Relaxed point defects in MgAl2Se2S2 (R-3m)

Each is one defect in a periodic cell, named by the atoms that it adds and removes. Nearby atoms may have rearranged, and its site needn't be the most stable one. Unless it was free, the lattice is the bulk crystal's, which may come from another functional.

Na in place of one Mg atom (Al14Mg6NaS14Se14, charge +1), relaxed in r2SCAN+rVV10:
49
Lattice="-9.4984 -3.2903 0 -7.5987 6.5807 0 -1.8997 -1.0968 -12.5518" pbc="T T T"
Mg -13.49 -1.143 -12.471
Mg -5.701 -1.011 -12.489
Mg -9.258 -0.999 -12.316
Mg -11.381 1.931 -12.3
Na -18.773 2.109 -12.136
S -13.183 3.308 -11.306
S -11.416 -0.264 -11.211
S -3.851 0.021 -11.185
S -15.24 0.078 -11.185
S -9.208 -3.146 -11.137
S -7.471 0.128 -11.126
S -9.525 3.041 -11.121
Al -13.268 3.309 -9.116
Al -9.432 -3.248 -9.002
Al -15.202 0.025 -9.017
Al -11.401 -0.029 -9.034
Al -7.57 0.043 -8.962
Al -3.828 0.02 -9.035
Al -9.48 3.252 -8.985
Se -13.312 -1.09 -7.951
Se -15.133 2.214 -7.964
Se -11.425 2.173 -7.982
Se -9.485 5.499 -8.018
Se -9.492 -1.054 -7.925
Se -5.691 -1.129 -7.948
Se -7.573 2.222 -7.87
Se -9.42 -3.35 -4.903
Se -11.505 0.04 -4.673
Se -3.895 0.054 -4.68
Se -13.292 3.304 -4.599
Se -5.785 3.275 -4.608
Se -7.667 -0.001 -4.485
Se -9.531 3.327 -4.52
Al -9.641 -1.227 -3.808
Al -9.478 5.634 -3.814
Al -5.717 -1.111 -3.495
Al -15.196 2.178 -3.544
Al -11.439 2.188 -3.487
Al -3.885 2.221 -3.524
Al -7.645 2.213 -3.441
S -10.091 -1.754 -1.663
S -1.604 -0.33 -1.66
S -15.123 2.208 -1.406
S -3.938 2.225 -1.358
S -5.63 -1.076 -1.333
S -11.301 2.107 -1.327
S -7.66 2.159 -1.277
Mg -13.24 3.287 -0.042
Mg -5.731 3.375 -0.014

Na in place of one Mg atom (Al32Mg15NaS32Se32, charge -1), relaxed in r2SCAN+rVV10:
112
Lattice="-15.1974 0 0 -7.5987 -13.1613 0 -7.5987 4.3871 12.5518" pbc="T T T"
Mg -19.012 -13.16 -0.001
Mg -17.103 -9.875 0.001
Mg -13.293 -9.877 0.001
Mg -9.495 -9.887 0.001
Mg -5.71 -9.884 0
Mg -15.197 -6.577 0
Mg -11.398 -6.582 0.001
Mg -7.6 -6.588 0
Mg -3.799 -6.583 0
Mg -17.087 -3.282 -0.001
Mg -13.302 -3.279 0.002
Mg -9.503 -3.288 0
Mg -5.693 -3.29 0
Na -15.198 -0.003 0
Mg -7.599 -0.002 0.001
Mg -3.785 -0.005 0.002
S -17.083 -12.069 1.334
S -13.312 -12.07 1.334
S -18.994 -8.761 1.333
S -15.197 -8.776 1.332
S -11.403 -8.761 1.334
S -7.601 -8.767 1.35
S -17.107 -5.497 1.333
S -13.287 -5.496 1.334
S -9.494 -5.482 1.341
S -5.704 -5.483 1.341
S -11.389 -2.197 1.35
S -7.598 -2.201 1.34
S -3.806 -2.202 1.35
S -20.787 -12.002 1.386
S -9.608 -12.003 1.386
S -15.196 -2.324 1.386
Al -22.797 -8.77 3.509
Al -19.007 -8.773 3.493
Al -15.198 -8.771 3.491
Al -11.389 -8.774 3.494
Al -20.898 -5.48 3.5
Al -17.099 -5.47 3.493
Al -13.295 -5.471 3.493
Al -9.497 -5.48 3.5
Al -18.997 -2.191 3.509
Al -15.197 -2.214 3.518
Al -11.397 -2.19 3.509
Al -7.599 -2.192 3.5
Al -17.118 1.112 3.518
Al -13.277 1.113 3.518
Al -9.507 1.094 3.493
Al -5.693 1.093 3.493
Se -17.1 -9.868 4.572
Se -13.297 -9.869 4.572
Se -20.9 -9.849 4.609
Se -9.497 -9.85 4.608
Se -18.996 -6.577 4.577
Se -15.197 -6.575 4.572
Se -11.399 -6.578 4.577
Se -7.599 -6.571 4.588
Se -17.114 -3.294 4.608
Se -13.28 -3.294 4.608
Se -9.493 -3.29 4.588
Se -5.705 -3.291 4.588
Se -15.197 0.003 4.575
Se -11.384 -0.007 4.609
Se -7.6 0.004 4.577
Se -3.815 -0.008 4.609
Se -26.581 -8.77 7.944
Se -19.011 -8.77 7.944
Se -17.115 -5.484 7.944
Se -13.281 -5.483 7.944
Se -20.898 1.072 7.944
Se -9.495 1.071 7.944
Se -22.795 -8.781 7.975
Se -15.197 -8.781 7.977
Se -24.69 -5.487 7.964
Se -20.902 -5.488 7.965
Se -22.796 -2.207 7.964
Se -18.996 -2.199 7.975
Se -15.199 -2.203 7.981
Se -11.399 -2.201 7.975
Se -17.098 1.092 7.981
Se -13.296 1.09 7.98
Al -17.118 -9.89 9.034
Al -13.277 -9.889 9.035
Al -18.998 -6.588 9.044
Al -15.198 -6.563 9.035
Al -11.398 -6.587 9.043
Al -7.598 -0.008 9.044
Al -24.702 -9.87 9.06
Al -20.889 -9.872 9.06
Al -22.796 -6.586 9.053
Al -20.898 -3.298 9.053
Al -17.101 -3.307 9.06
Al -13.296 -3.307 9.059
Al -9.497 -3.298 9.053
Al -19.006 -0.003 9.06
Al -15.197 -0.007 9.062
Al -11.388 -0.005 9.059
S -26.589 -6.576 11.202
S -22.797 -6.577 11.212
S -19.006 -6.581 11.203
S -15.2 -6.455 11.167
S -24.691 -3.295 11.212
S -20.901 -3.296 11.212
S -17.108 -3.282 11.219
S -13.288 -3.281 11.219
S -22.793 -0.011 11.203
S -18.992 -0.016 11.219
S -15.197 -0.002 11.221
S -11.402 -0.017 11.219
S -20.786 3.225 11.167
S -9.609 3.224 11.166
S -17.083 3.292 11.219
S -13.313 3.291 11.219
